Relaxed crystal structures

LiBeN (P21/c), relaxed in r2SCANh:
{"group": "P2_1/c", "cell": {"a": 4.507, "b": 4.712, "c": 5.766, "beta": 125.1}, "sites": [["Li", "4e", 0.1766, 0.0417, 0.4124], ["Be", "4e", 0.4189, 0.6073, 0.607], ["N", "4e", 0.3481, 0.6958, 0.3001]]}

BeSiN2 (Pmc21), relaxed in r2SCANh:
{"group": "Pmc2_1", "cell": {"a": 2.861, "b": 4.952, "c": 4.659}, "sites": [["Be", "2a", 0, 0.3329, 0], ["Si", "2b", 0.5, 0.8299, 0.0006], ["N", "2a", 0, 0.3336, 0.3798], ["N", "2b", 0.5, 0.8381, 0.3753]]}

Be2GeSiN4 (Pm), relaxed in r2SCANh:
{"group": "Pm", "cell": {"a": 5.026, "b": 2.914, "c": 4.743, "beta": 90.14}, "sites": [["Be", "1a", 0.333, 0, 0], ["Be", "1a", 0.6649, 0, 0.4929], ["Si", "1b", 0.8244, 0.5, -0.0037], ["Ge", "1b", 0.1687, 0.5, 0.4983], ["N", "1a", 0.3464, 0, 0.3666], ["N", "1a", 0.667, 0, 0.8719], ["N", "1b", 0.8226, 0.5, 0.3658], ["N", "1b", 0.159, 0.5, 0.8885]]}

BeSiN2 (Pm), relaxed in r2SCANh:
{"group": "Pm", "cell": {"a": 4.945, "b": 2.861, "c": 7.186, "beta": 103.39}, "sites": [["Be", "1a", 0, 0, 0], ["Be", "1a", 0.7756, 0, 0.3329], ["Be", "1a", 0.5535, 0, 0.6668], ["Si", "1b", 0.5032, 0.5, 0.0006], ["Si", "1b", 0.2761, 0.5, 0.3329], ["Si", "1b", 0.0508, 0.5, 0.6672], ["N", "1a", 0.0848, 0, 0.2515], ["N", "1a", 0.8591, 0, 0.5857], ["N", "1a", 0.6392, 0, 0.9197], ["N", "1b", 0.5796, 0.5, 0.2505], ["N", "1b", 0.3556, 0.5, 0.5826], ["N", "1b", 0.1429, 0.5, 0.9162]]}

Be2AsN3 (Cmc21), relaxed in r2SCANh:
{"group": "Cmc2_1", "cell": {"a": 8.673, "b": 4.996, "c": 4.718}, "sites": [["As", "4a", 0, 0.3156, 0], ["Be", "8b", 0.1739, 0.8377, 0.0122], ["N", "4a", 0, 0.3328, 0.3882], ["N", "8b", 0.1696, 0.8379, 0.3826]]}

Be2GeSiN4 (I-4), relaxed in r2SCANh:
{"group": "I-4", "cell": {"a": 4.105, "c": 8.249}, "sites": [["Be", "2a", 0, 0, 0], ["Be", "2c", 0, 0.5, 0.25], ["Si", "2b", 0, 0, 0.5], ["Ge", "2d", 0, 0.5, 0.75], ["N", "8g", 0.2446, 0.262, 0.1205]]}

Be2GeSiN4 (I-42m), relaxed in r2SCANh:
{"group": "I-42m", "cell": {"a": 4.128, "c": 8.135}, "sites": [["Be", "4d", 0, 0.5, 0.25], ["Si", "2a", 0, 0, 0], ["Ge", "2b", 0, 0, 0.5], ["N", "8i", 0.2388, 0.2388, 0.1285]]}
